Relaxed surfaces of Rb2MgSnSe4 (I-42m)

Miller indices refer to the conventional cell with roughly a = 8.3 Å, c = 6.9 Å. A slab's termination, or an adsorbate's site, needn't be the most stable one. Unless it was free, the lattice is the bulk crystal's, which may come from another functional.

A (110) slab (3 Mg, 6 Rb, 12 Se and 3 Sn atoms), relaxed in r2SCAN+rVV10:
24
Lattice="6.7909 0 0 -3.3159 5.9263 0 0 0 33.4743" pbc="T T F"
Rb -0.73 4.466 8.209
Se 0.828 1.425 8.906
Sn 6.757 0.026 10.867
Mg 1.776 2.922 10.871
Se 4.298 3.547 10.855
Se 0.962 5.437 10.898
Se 0.831 1.44 12.8
Rb 4.259 1.482 13.806
Rb -0.798 4.445 13.8
Se 2.571 4.395 14.803
Se 2.559 0.552 16.737
Se -0.777 2.506 16.737
Sn 1.731 2.964 16.737
Mg 3.47 5.923 16.737
Se 2.571 4.395 18.671
Rb 4.259 1.482 19.668
Rb -0.798 4.445 19.674
Se 0.831 1.44 20.674
Sn 6.757 0.026 22.608
Mg 1.776 2.922 22.604
Se 4.298 3.547 22.62
Se 0.962 5.437 22.577
Se 0.828 1.425 24.568
Rb -0.73 4.466 25.266

A (101) slab (6 Mg, 12 Rb, 24 Se and 6 Sn atoms), relaxed in r2SCAN+rVV10 with the first 24 atoms held:
48
Lattice="8.2846 0 0 0 10.7625 0 0 0 31.7648" pbc="T T F"
Se 5.51 3.182 12.746
Se 1.368 8.563 12.746
Rb 0 0.996 13.238
Mg 4.142 0.996 13.238
Mg 0 6.377 13.238
Rb 4.142 6.377 13.238
Se 1.368 4.192 13.731
Se 5.51 9.573 13.731
Se 2.774 0.917 15.477
Se 6.917 6.298 15.477
Sn 0 4.185 15.882
Rb 4.142 4.185 15.882
Rb 0 9.566 15.882
Sn 4.142 9.566 15.882
Se 6.917 2.071 16.288
Se 2.774 7.453 16.288
Se 1.368 4.177 18.034
Se 5.51 9.559 18.034
Mg 0 1.992 18.527
Rb 4.142 1.992 18.527
Rb 0 7.373 18.527
Mg 4.142 7.373 18.527
Se 5.51 5.188 19.019
Se 1.368 10.569 19.019
Rb 6.207 5.923 7.839
Se 0.515 9.022 8.314
Se 6.2 2.595 8.39
Mg 7.369 0.369 8.702
Se 3.367 5.134 9.647
Rb 3.646 8.651 10.159
Sn 4.496 3.026 10.4
Rb 0.481 3.606 10.527
Sn 8.044 8.596 10.749
Se 6.382 10.481 10.843
Se 2.846 1.126 10.899
Se 6.875 6.386 11.057
Se 2.733 7.365 20.708
Se 6.988 1.861 20.866
Se 2.239 3.269 20.922
Sn 3.902 5.154 21.016
Rb 4.624 10.144 21.238
Sn 0.353 10.725 21.364
Rb 7.789 5.099 21.606
Se 7.509 8.616 22.118
Mg 3.227 2.619 23.062
Se 2.058 0.393 23.374
Se 4.657 4.729 23.45
Rb 2.064 7.827 23.926

A (100) slab (3 Mg, 6 Rb, 12 Se and 3 Sn atoms), relaxed in r2SCAN+rVV10:
24
Lattice="6.87 0 0 0 8.2846 0 0 0 26.9207" pbc="T T F"
Se 1.779 1.406 7.966
Se 5.091 6.878 7.966
Mg 0 0 9.262
Sn 3.435 0 9.266
Rb 0 4.142 9.363
Rb 3.435 4.142 9.38
Se 5.101 1.386 10.642
Se 1.769 6.898 10.642
Se 1.662 2.773 12.097
Se 5.208 5.511 12.097
Rb 0 0 13.46
Rb 3.435 0 13.46
Sn 0 4.142 13.46
Mg 3.435 4.142 13.46
Se 5.208 2.773 14.823
Se 1.662 5.511 14.823
Se 1.769 1.386 16.279
Se 5.101 6.898 16.279
Rb 3.435 4.142 17.541
Rb 0 4.142 17.558
Mg 0 0 17.659
Sn 3.435 0 17.655
Se 5.091 1.406 18.954
Se 1.779 6.878 18.954

A (312) slab (10 Mg, 20 Rb, 40 Se and 10 Sn atoms), relaxed in r2SCAN+rVV10 with the first 32 atoms held:
80
Lattice="13.5818 0 0 0.159 16.6659 0 0 0 26.3155" pbc="T T F"
Rb 0.789 3.016 11.463
Rb 7.58 3.016 11.463
Rb 4.264 11.349 11.463
Rb 11.055 11.349 11.463
Se 4.304 14.855 12.116
Se 11.095 14.855 12.116
Se 0.84 12.014 12.204
Se 7.631 12.014 12.204
Sn 5.053 6.129 12.504
Sn 11.844 6.129 12.504
Mg 1.737 14.462 12.504
Mg 8.528 14.462 12.504
Se 2.544 5.806 12.823
Se 9.335 5.806 12.823
Se 5.894 8.508 12.873
Se 12.684 8.508 12.873
Rb 5.843 0.909 13.546
Rb 12.634 0.909 13.546
Rb 2.527 9.242 13.546
Rb 9.318 9.242 13.546
Se 5.882 4.414 14.199
Se 12.673 4.414 14.199
Se 2.419 1.573 14.287
Se 9.209 1.573 14.287
Mg 3.316 4.022 14.587
Mg 10.107 4.022 14.587
Sn 6.791 12.355 14.587
Sn 13.582 12.355 14.587
Se 4.282 12.032 14.906
Se 11.073 12.032 14.906
Se 0.84 14.734 14.956
Se 7.631 14.734 14.956
Se 7.403 2.837 7.854
Se 10.438 15.915 7.908
Se 4.25 16.181 8.032
Mg 9.484 1.625 8.142
Se 9.396 12.674 8.525
Se 2.608 12.671 8.596
Se 5.957 10.006 8.688
Se 12.725 10.005 8.712
Mg 5.825 1.198 8.892
Rb 12.918 13.822 8.886
Sn 8.349 10.56 8.981
Rb 6.117 13.639 9.029
Sn 1.51 10.585 9.055
Rb 2.808 5.26 9.171
Rb 9.386 5.36 9.153
Se 12.7 5.723 10.121
Se 2.5 8.569 10.132
Se 5.933 5.79 10.157
Se 9.3 8.581 10.156
Se 10.783 2.189 10.391
Mg 6.707 8.206 10.395
Mg 13.475 8.157 10.426
Sn 10.176 16.422 10.378
Sn 3.403 16.515 10.381
Se 4.181 2.213 10.742
Se 0.916 16.257 10.793
Se 7.635 16.255 10.8
Mg 5.427 9.59 15.369
Rb 4.089 15.383 15.61
Rb 0.773 7.106 15.716
Rb 7.806 7.064 15.841
Rb 11.023 15.333 15.769
Mg 11.901 9.928 16.147
Se 7.638 10.627 16.218
Sn 1.145 2.299 16.337
Se 0.804 10.618 16.253
Se 11.043 7.748 16.641
Se 4.251 7.832 16.579
Sn 8.425 1.828 16.728
Se 5.95 1.359 17.014
Se 9.03 4.289 16.985
Se 2.306 4.397 17.011
Se 12.624 1.439 17.215
Rb 5.599 4.696 17.701
Rb 12.097 4.839 18.004
Rb 3.506 10.616 18.131
Rb 7.417 15.175 18.322
Se 9.796 0.512 18.363

A (112) slab (8 Mg, 16 Rb, 32 Se and 8 Sn atoms), relaxed in r2SCAN+rVV10 with the first 26 atoms held:
64
Lattice="11.7162 0 0 0 13.5818 0 0 0 27.7526" pbc="T T F"
Se 1.935 0.738 11.794
Se 9.781 0.738 11.794
Rb 2.929 4.105 11.843
Rb 8.787 4.105 11.843
Se 1.935 7.529 11.794
Se 9.781 7.529 11.794
Rb 2.929 10.896 11.843
Rb 8.787 10.896 11.843
Se 5.858 2.35 12.87
Se 5.858 9.141 12.87
Mg 0 6.632 13.324
Sn 5.858 6.632 13.324
Mg 0 13.423 13.324
Sn 5.858 13.423 13.324
Se 0 4.066 13.876
Se 0 10.856 13.876
Rb 2.929 2.368 14.806
Rb 8.787 2.368 14.806
Se 3.923 5.792 14.757
Se 7.793 5.792 14.757
Rb 2.929 9.159 14.806
Rb 8.787 9.159 14.806
Se 3.923 12.583 14.757
Se 7.793 12.583 14.757
Se 0 0.613 15.834
Se 0 7.403 15.834
Se 0 6.711 8.309
Se 4.631 2.537 8.523
Se 7.085 2.537 8.523
Rb 3.28 6.033 8.51
Rb 8.436 6.033 8.51
Se 4.633 9.421 8.561
Se 7.083 9.421 8.561
Rb 3.165 12.728 8.616
Rb 8.551 12.728 8.616
Se 0 4.138 9.352
Se 0 10.747 9.791
Sn 0 8.294 10.304
Mg 5.858 1.513 10.489
Sn 0 1.816 10.506
Mg 5.858 8.316 10.494
Se 5.858 5.757 10.923
Se 5.858 12.546 10.926
Sn 0 4.86 16.247
Mg 5.858 4.907 16.286
Sn 0 11.68 16.253
Mg 5.858 11.747 16.293
Se 5.858 2.36 16.774
Se 5.858 9.237 16.886
Se 1.922 10.745 17.651
Se 9.795 10.745 17.651
Se 1.921 4.175 17.784
Se 9.795 4.175 17.784
Rb 2.891 0.462 17.996
Rb 8.825 0.462 17.996
Rb 3.146 7.345 18.211
Rb 8.57 7.345 18.211
Mg 0 9.078 18.176
Se 5.858 12.638 18.719
Se 5.858 5.618 18.78
Sn 5.858 3.131 19.228
Mg 0 5.184 19.204
Sn 5.858 10.169 19.292
Se 0 7.458 20.052

A (314) slab (8 Mg, 16 Rb, 32 Se and 8 Sn atoms), relaxed in r2SCAN+rVV10 with the first 24 atoms held:
64
Lattice="6.7909 0 0 3.3159 24.1702 0 0 0 28.3054" pbc="T T F"
Mg 1.737 4.953 12.259
Sn 6.791 17.038 12.259
Se 2.578 0.798 12.686
Se 4.304 4.817 12.794
Rb 6.002 1.75 12.977
Rb 4.264 13.835 12.977
Se 7.631 14.811 13.174
Se 6.019 10.743 13.255
Sn 1.737 10.632 13.695
Mg 6.791 22.717 13.695
Se 7.631 18.562 14.122
Se 9.357 22.582 14.23
Rb 6.002 7.429 14.414
Rb 4.264 19.514 14.414
Se 2.578 8.405 14.61
Se 0.966 4.338 14.691
Sn 3.475 4.226 15.132
Mg 8.528 16.311 15.132
Se 2.578 12.156 15.559
Se 4.304 16.176 15.667
Rb 0.948 1.023 15.85
Rb 6.002 13.108 15.85
Se 4.315 1.999 16.046
Se 6.019 22.102 16.128
Rb 7.473 20.199 7.525
Se 4.045 19.783 8.039
Mg 4.095 22.2 8.375
Se 6.248 23.514 8.499
Se 4.34 5.76 8.755
Rb 4.109 2.355 9.567
Rb 2.436 14.709 9.561
Se 5.773 13.662 9.807
Sn 6.362 5.493 9.998
Se 7.583 17.821 9.959
Mg 5.224 18.857 10.096
Se 9.514 23.485 10.112
Se 0.791 3.369 10.378
Sn 5.168 23.429 10.843
Rb 4.108 8.439 11.073
Mg 6.918 12.136 11.222
Se 7.563 7.208 11.312
Se 2.589 11.362 11.436
Rb 9.091 20.392 11.549
Se 5.791 21.132 11.768
Se 4.264 17.264 11.875
Mg 3.388 9.919 16.546
Sn 8.561 22.031 16.644
Se 5.947 9.589 17.103
Se 4.433 5.621 17.195
Rb 1.067 6.373 17.363
Se 9.325 19.766 17.383
Sn 3.27 14.965 17.579
Se 7.673 15.562 17.556
Rb 6.069 18.94 17.573
Mg 5.645 3.278 17.822
Se 9.087 23.879 18.266
Sn 4.815 8.029 18.724
Se 1.074 3.222 18.761
Se 2.518 8.992 18.867
Rb 2.399 0.033 18.988
Se 4.264 13.325 19.036
Rb 7.736 12.061 19.106
Se 5.801 6.825 20.579
Rb 2.377 5.598 20.693

A (213) slab (12 Mg, 24 Rb, 48 Se and 12 Sn atoms), relaxed in r2SCAN+rVV10 with the first 38 atoms held:
96
Lattice="13.5818 0 0 -1.7375 17.8223 0 0 0 27.6056" pbc="T T F"
Se 0.966 4.867 11.846
Se 7.757 4.867 11.846
Se 4.304 16.745 11.864
Se 11.095 16.745 11.864
Se 2.578 12.73 12.08
Se 9.368 12.73 12.08
Sn 3.475 4.791 12.294
Sn 10.266 4.791 12.294
Rb -0.789 13.702 12.294
Rb 6.002 13.702 12.294
Rb 0.948 1.657 13.268
Rb 7.739 1.657 13.268
Mg 3.475 10.568 13.268
Mg 10.266 10.568 13.268
Se 4.315 2.645 13.385
Se 11.106 2.645 13.385
Se -0.75 10.476 13.812
Se 6.041 10.476 13.812
Se 0.966 16.42 13.794
Se 7.757 16.42 13.794
Se 4.315 6.461 14.028
Se 11.106 6.461 14.028
Rb 0.948 7.433 14.242
Rb 7.739 7.433 14.242
Sn 3.475 16.344 14.242
Sn 10.266 16.344 14.242
Mg 5.212 4.299 15.216
Mg 12.003 4.299 15.216
Rb 0.948 13.21 15.216
Rb 7.739 13.21 15.216
Se 4.315 14.198 15.333
Se 11.106 14.198 15.333
Se 2.703 10.151 15.742
Se 9.494 10.151 15.742
Se 0.988 4.207 15.76
Se 7.779 4.207 15.76
Se 6.053 0.192 15.976
Se 12.843 0.192 15.976
Rb 4.339 7.718 7.31
Rb 11.581 8.45 7.661
Se 10.933 17.27 7.933
Se 1.069 7.453 7.989
Sn 8.037 17.425 8.121
Se 7.78 7.988 8.259
Se 3.962 10.932 8.608
Rb 10.579 13.686 9.135
Rb 4.219 14.314 9.105
Se 7.574 15.229 9.438
Sn 8.475 10.328 9.498
Sn -0.751 17.078 9.508
Se -0.425 11.2 9.602
Se 0.776 15.126 9.661
Rb 12.596 2.502 9.827
Mg 1.954 6.285 9.869
Rb 6.028 2.277 10.039
Se 4.348 5.246 9.961
Se 11.103 5.447 9.982
Mg 8.828 6.654 10.118
Se 5.833 11.325 10.062
Se 9.444 1.174 10.181
Se 2.437 1.152 10.262
Sn 1.919 10.921 10.329
Rb 5.748 8.087 11.191
Rb 12.681 8.175 11.205
Mg 8.427 16.784 11.284
Mg 1.786 16.844 11.379
Se 2.509 8.8 11.639
Se 9.234 8.827 11.567
Sn 5.253 10.098 16.142
Sn 11.999 10.088 16.148
Rb 2.731 1.057 16.188
Rb 9.614 1.016 16.289
Mg 5.716 15.912 16.663
Mg -1.441 15.857 16.958
Se -0.613 7.968 17.233
Rb 9.692 7.005 17.377
Se 5.944 7.96 17.4
Rb 2.798 6.707 17.578
Se 4.381 3.669 17.673
Se 11.155 3.775 17.688
Sn 6.796 3.142 17.78
Sn -0.02 3.255 17.827
Se -0.647 11.768 17.834
Se 0.972 15.822 17.891
Mg 1.045 9.81 18.009
Se 5.876 11.767 17.982
Se 7.728 15.698 17.966
Rb 9.693 12.923 18.357
Rb 2.713 12.959 18.737
Mg 4.897 9.648 19.055
Se 7.767 1.603 19.339
Se 0.978 1.729 19.384
Se -0.903 15.62 19.435
Rb 11.505 0.049 19.453
Rb 4.343 0.556 19.543
Se 2.626 9.51 19.914
